Relaxed structures: Pm-3m NiAl(111) on P21/m Zn3Mo2O9(001)

4 cells of NiAl(111) on 1 of Zn3Mo2O9(001), with [1-21] along [010]; the film is strained by +1.3% and −4.5% in the plane and +0.9% along its normal. The learned potential PET-MAD placed the film on the substrate, for up to three pairs of terminations. DFT then relaxed up to 6 Å on each side of the interface, with the rest of the substrate held and the rest of the film rigid, and the same atoms of each slab alone.

The strained slab of Pm-3m NiAl(111) alone (28 Al and 28 Ni atoms), relaxed in r2SCAN+rVV10:
56
Lattice="7.0909 0 0 0 7.7214 0 0 0 24" pbc="T T F"
Al 3.818 0.885 6.668
Al 0.273 2.816 6.668
Al 3.818 4.746 6.668
Al 0.273 6.676 6.668
Ni 1.446 0.885 7.564
Ni 4.991 2.816 7.564
Ni 1.446 4.746 7.564
Ni 4.991 6.676 7.564
Al 6.214 0.885 8.267
Al 2.668 2.815 8.267
Al 6.214 4.746 8.267
Al 2.668 6.676 8.267
Ni 3.886 0.885 9.154
Ni 0.341 2.815 9.154
Ni 3.886 4.746 9.154
Ni 0.341 6.676 9.154
Al 1.579 0.885 10.002
Al 5.124 2.815 10.002
Al 1.579 4.746 10.002
Al 5.124 6.676 10.002
Ni 6.367 0.885 10.829
Ni 2.822 2.815 10.829
Ni 6.367 4.745 10.829
Ni 2.822 6.676 10.829
Al 4.016 0.885 11.666
Al 0.47 2.815 11.666
Al 4.016 4.746 11.666
Al 0.471 6.676 11.666
Ni 1.674 0.885 12.509
Ni 5.22 2.815 12.509
Ni 1.674 4.745 12.509
Ni 5.22 6.676 12.509
Al 6.441 0.885 13.355
Al 2.895 2.815 13.355
Al 6.441 4.746 13.355
Al 2.895 6.676 13.355
Ni 4.111 0.886 14.158
Ni 0.566 2.816 14.158
Ni 4.111 4.746 14.158
Ni 0.566 6.677 14.158
Al 1.782 0.886 14.969
Al 5.327 2.816 14.969
Al 1.782 4.747 14.969
Al 5.327 6.677 14.969
Ni 6.563 0.887 15.857
Ni 3.018 2.817 15.857
Ni 6.563 4.748 15.857
Ni 3.018 6.678 15.857
Al 4.215 0.887 16.718
Al 0.669 2.818 16.718
Al 4.215 4.748 16.718
Al 0.669 6.678 16.718
Ni 1.904 0.887 17.246
Ni 5.449 2.817 17.246
Ni 1.904 4.748 17.246
Ni 5.449 6.678 17.246

The interface (28 Al, 12 Mo, 28 Ni, 54 O and 18 Zn atoms), relaxed in r2SCAN+rVV10:
140
Lattice="7.0909 0 0 0 7.7214 0 0 0 48" pbc="T T F"
O 5.319 0.203 7.347
O 0.253 2.396 7.7
O 3.292 2.394 7.693
O 3.792 5.528 7.698
O 6.844 5.529 7.701
Zn 5.316 2.044 7.879
O 1.771 7.71 7.927
Zn 1.771 5.798 8.04
Mo 5.317 6.35 8.142
Mo 1.773 1.704 8.334
O 5.31 2.271 9.771
O 1.778 5.024 9.798
O 5.315 6.626 9.883
O 1.776 1.819 10.094
Mo 5.319 2.496 11.5
Mo 1.774 5.426 11.51
O 5.325 4.222 11.798
Zn 5.318 6.159 11.778
O 0.344 6.393 11.923
O 3.205 6.393 11.925
Zn 1.773 1.985 12.042
O 3.878 1.727 12.195
O 6.761 1.722 12.187
O 1.773 3.917 12.41
O 5.318 7.024 13.542
Zn 0 0.067 13.588
Zn 3.545 0.067 13.588
O 1.773 0.83 13.634
O 5.318 3.938 14.766
Zn 5.318 5.861 15.109
O 0.341 6.18 15.069
O 3.205 6.18 15.069
O 3.886 1.468 15.235
O 6.751 1.468 15.235
Zn 1.773 1.767 15.344
O 1.773 3.695 15.518
Mo 5.318 2.427 15.675
Mo 1.773 5.428 15.812
O 5.318 5.999 17.045
O 1.773 1.165 17.202
O 5.318 2.796 17.393
O 1.773 5.683 17.549
Mo 5.318 6.253 18.783
Mo 1.773 1.534 18.92
O 5.318 0.266 19.077
Zn 5.318 2.194 19.25
O 0.34 2.492 19.36
O 3.205 2.492 19.36
O 3.886 5.502 19.525
O 6.75 5.502 19.525
Zn 1.773 5.821 19.485
O 1.773 0.023 19.828
O 5.318 3.13 20.96
Zn 0 3.894 21.007
Zn 3.545 3.894 21.007
O 1.773 4.658 21.053
O 5.318 0.044 22.185
Zn 5.318 1.967 22.528
O 0.341 2.286 22.488
O 3.205 2.286 22.488
O 3.886 5.296 22.653
O 6.751 5.296 22.653
Zn 1.773 5.594 22.763
O 1.773 7.522 22.936
Mo 5.318 6.254 23.093
Mo 1.773 1.534 23.23
O 5.345 2.266 24.428
O 1.859 4.821 24.572
O 5.283 6.645 24.805
O 1.758 1.782 24.964
Mo 5.321 2.426 26.169
Mo 1.77 5.224 26.277
O 5.323 4.131 26.597
O 0.361 6.198 26.59
Zn 5.414 6.085 26.67
O 3.893 1.672 26.833
O 3.21 6.183 26.793
O 6.758 1.606 26.89
Zn 1.865 1.82 26.901
O 1.698 3.767 27.287
O 1.743 0.627 28.414
O 5.319 6.981 28.383
Zn 3.162 6.835 28.642
Zn 6.672 0.803 28.669
Al 1.958 0.996 30.119
Al 1.938 4.652 30.114
Al 5.521 6.519 30.076
Al 5.479 2.834 30.152
Ni 3.109 6.617 31.039
Ni 6.653 0.877 31.074
Ni 3.138 2.808 31.119
Ni 6.687 4.702 31.097
Al 4.328 0.852 31.744
Al 0.789 6.647 31.741
Al 0.798 2.799 31.788
Al 4.35 4.71 31.781
Ni 1.99 0.844 32.587
Ni 2.013 4.726 32.643
Ni 5.535 6.657 32.57
Ni 5.556 2.779 32.652
Al 6.791 0.841 33.499
Al 3.243 2.775 33.513
Al 6.789 4.731 33.504
Al 3.248 6.655 33.488
Ni 4.495 0.851 34.315
Ni 0.939 2.788 34.316
Ni 4.49 4.715 34.319
Ni 0.955 6.647 34.314
Al 2.136 0.853 35.149
Al 5.683 6.647 35.147
Al 5.683 2.783 35.158
Al 2.137 4.718 35.156
Ni 6.884 0.854 35.999
Ni 3.339 2.784 35.999
Ni 6.884 4.715 35.999
Ni 3.339 6.645 35.999
Al 4.56 0.855 36.846
Al 1.014 2.785 36.846
Al 4.56 4.715 36.846
Al 1.014 6.646 36.846
Ni 2.231 0.855 37.648
Ni 5.776 2.785 37.648
Ni 2.231 4.716 37.648
Ni 5.776 6.646 37.648
Al 6.992 0.856 38.459
Al 3.446 2.786 38.459
Al 6.992 4.716 38.459
Al 3.446 6.647 38.459
Ni 4.683 0.857 39.348
Ni 1.137 2.787 39.348
Ni 4.683 4.717 39.348
Ni 1.137 6.647 39.348
Al 2.334 0.857 40.208
Al 5.879 2.787 40.208
Al 2.334 4.718 40.208
Al 5.879 6.648 40.208
Ni 0.023 0.856 40.737
Ni 3.568 2.787 40.737
Ni 0.023 4.717 40.737
Ni 3.568 6.647 40.737

The interface (28 Al, 12 Mo, 28 Ni, 54 O and 18 Zn atoms), relaxed in r2SCAN+rVV10:
140
Lattice="7.0909 0 0 0 7.7214 0 0 0 46.08" pbc="T T F"
O 5.316 3.381 6.661
O 1.771 4.559 6.737
Zn 3.543 3.959 6.818
Zn 7.089 3.959 6.819
O 5.312 0.161 7.788
Zn 5.316 2.074 8.092
O 0.332 2.291 8.091
O 3.212 2.291 8.092
O 3.875 5.458 8.303
O 6.758 5.463 8.298
Zn 1.77 5.648 8.34
O 1.772 7.57 8.495
Mo 5.315 6.405 8.731
Mo 1.772 1.564 8.833
O 5.317 2.199 10.058
O 1.774 5.049 10.22
O 5.317 6.798 10.441
O 1.771 1.802 10.567
Mo 5.318 2.426 11.793
Mo 1.773 5.428 11.93
O 5.318 4.16 12.087
Zn 5.318 6.088 12.261
O 0.34 6.386 12.37
O 3.205 6.386 12.37
O 3.886 1.674 12.535
O 6.75 1.674 12.535
Zn 1.773 1.994 12.495
O 1.773 3.917 12.838
Zn 0 0.067 14.017
Zn 3.545 0.067 14.017
O 5.318 7.024 13.97
O 1.773 0.83 14.063
O 5.318 3.938 15.195
Zn 5.318 5.861 15.538
O 0.341 6.18 15.498
O 3.205 6.18 15.498
O 3.886 1.468 15.663
O 6.751 1.468 15.663
Zn 1.773 1.767 15.773
O 1.773 3.695 15.947
Mo 5.318 2.427 16.104
Mo 1.773 5.428 16.24
O 5.318 5.999 17.474
O 1.773 1.165 17.63
O 5.318 2.796 17.822
O 1.773 5.683 17.978
Mo 5.318 6.253 19.212
Mo 1.773 1.534 19.348
O 5.318 0.266 19.505
Zn 5.318 2.194 19.679
O 0.34 2.492 19.789
O 3.205 2.492 19.789
Zn 1.773 5.821 19.914
O 3.886 5.502 19.954
O 6.75 5.502 19.954
O 1.773 0.023 20.257
O 5.318 3.13 21.389
Zn 0 3.894 21.435
Zn 3.545 3.894 21.435
O 1.773 4.658 21.481
O 5.318 0.044 22.613
Zn 5.309 1.95 22.919
O 3.132 2.267 22.889
O 0.299 2.309 23.116
O 3.888 5.323 23.058
O 6.743 5.317 23.096
Zn 1.766 5.644 23.153
Mo 5.309 6.272 23.538
O 1.717 7.545 23.476
Mo 1.773 1.558 23.784
O 5.059 1.936 24.828
O 1.816 4.649 24.829
O 5.278 6.68 25.245
O 1.946 1.746 25.533
O 4.398 4.2 26.427
Mo 5.051 2.543 26.456
Mo 1.799 5.164 26.503
O 2.825 6.596 26.811
O 0.148 5.653 26.904
O 6.721 2.499 27
Zn 4.958 6.079 27.088
O 4.009 1.412 27.526
Zn 1.846 1.618 27.517
O 1.992 3.749 27.724
Ni 3.224 7.442 28.645
Ni 6.799 5.869 28.754
Ni 6.894 1.89 28.852
Ni 3.536 3.905 28.936
Al 4.516 1.779 29.39
Al 1.047 3.879 29.416
Al 1.013 7.685 29.52
Al 4.629 5.804 29.632
Ni 2.222 1.911 30.321
Ni 5.757 3.777 30.302
Ni 5.806 0.013 30.397
Ni 2.218 5.765 30.398
Al 3.445 7.702 31.137
Al 7.036 1.917 31.209
Al 3.472 3.827 31.221
Al 7.003 5.751 31.158
Ni 4.691 1.885 31.991
Ni 1.146 3.853 31.995
Ni 1.155 7.692 32.048
Ni 4.71 5.79 32.059
Al 2.353 1.911 32.831
Al 5.894 3.826 32.833
Al 2.358 5.763 32.855
Al 5.908 7.71 32.863
Ni 0.022 5.762 33.65
Ni 0.041 1.914 33.675
Ni 3.58 3.832 33.672
Ni 3.562 7.707 33.655
Al 4.776 1.906 34.515
Al 1.231 3.837 34.515
Al 4.776 5.767 34.515
Al 1.231 7.697 34.515
Ni 2.455 1.908 35.354
Ni 6.001 3.838 35.354
Ni 2.455 5.768 35.354
Ni 6.001 7.699 35.354
Al 0.134 1.908 36.176
Al 3.68 3.838 36.176
Al 0.134 5.769 36.176
Al 3.68 7.699 36.176
Ni 4.915 1.909 36.984
Ni 1.369 3.839 36.984
Ni 4.915 5.769 36.984
Ni 1.369 7.7 36.984
Al 2.567 1.91 37.912
Al 6.112 3.84 37.912
Al 2.567 5.771 37.912
Al 6.112 7.701 37.912
Ni 0.228 1.91 38.612
Ni 3.773 3.841 38.612
Ni 0.228 5.771 38.612
Ni 3.773 7.701 38.612
Al 4.962 1.91 39.452
Al 1.416 3.84 39.452
Al 4.962 5.771 39.452
Al 1.416 7.701 39.452

The strained slab of Pm-3m NiAl(111) alone (28 Al and 28 Ni atoms), relaxed in r2SCAN+rVV10:
56
Lattice="7.0909 0 0 0 7.7214 0 0 0 24" pbc="T T F"
Ni 6.855 1.9 6.724
Ni 3.31 3.831 6.724
Ni 6.855 5.761 6.724
Ni 3.31 7.691 6.724
Al 4.555 1.9 7.231
Al 1.009 3.831 7.231
Al 4.555 5.761 7.231
Al 1.009 7.691 7.231
Ni 2.21 1.9 8.087
Ni 5.755 3.831 8.087
Ni 2.21 5.761 8.087
Ni 5.755 7.691 8.087
Al 7.017 1.9 9.002
Al 3.471 3.83 9.002
Al 7.017 5.761 9.002
Al 3.471 7.691 9.002
Ni 4.708 1.9 9.8
Ni 1.163 3.83 9.8
Ni 4.708 5.761 9.8
Ni 1.163 7.691 9.8
Al 2.358 1.9 10.626
Al 5.903 3.83 10.626
Al 2.358 5.761 10.626
Al 5.903 7.691 10.626
Ni 0.031 1.9 11.467
Ni 3.577 3.83 11.467
Ni 0.031 5.761 11.467
Ni 3.577 7.691 11.467
Al 4.78 1.9 12.309
Al 1.235 3.83 12.309
Al 4.78 5.76 12.309
Al 1.235 7.691 12.309
Ni 2.459 1.901 13.147
Ni 6.005 3.831 13.147
Ni 2.459 5.762 13.147
Ni 6.005 7.692 13.147
Al 0.138 1.901 13.97
Al 3.683 3.832 13.97
Al 0.138 5.762 13.97
Al 3.683 7.692 13.97
Ni 4.918 1.902 14.777
Ni 1.373 3.832 14.777
Ni 4.918 5.763 14.777
Ni 1.373 7.693 14.777
Al 2.571 1.903 15.705
Al 6.116 3.833 15.705
Al 2.571 5.764 15.705
Al 6.116 7.694 15.705
Ni 0.232 1.904 16.406
Ni 3.777 3.834 16.406
Ni 0.232 5.764 16.406
Ni 3.777 7.695 16.406
Al 4.965 1.903 17.245
Al 1.42 3.834 17.245
Al 4.965 5.764 17.245
Al 1.42 7.694 17.245
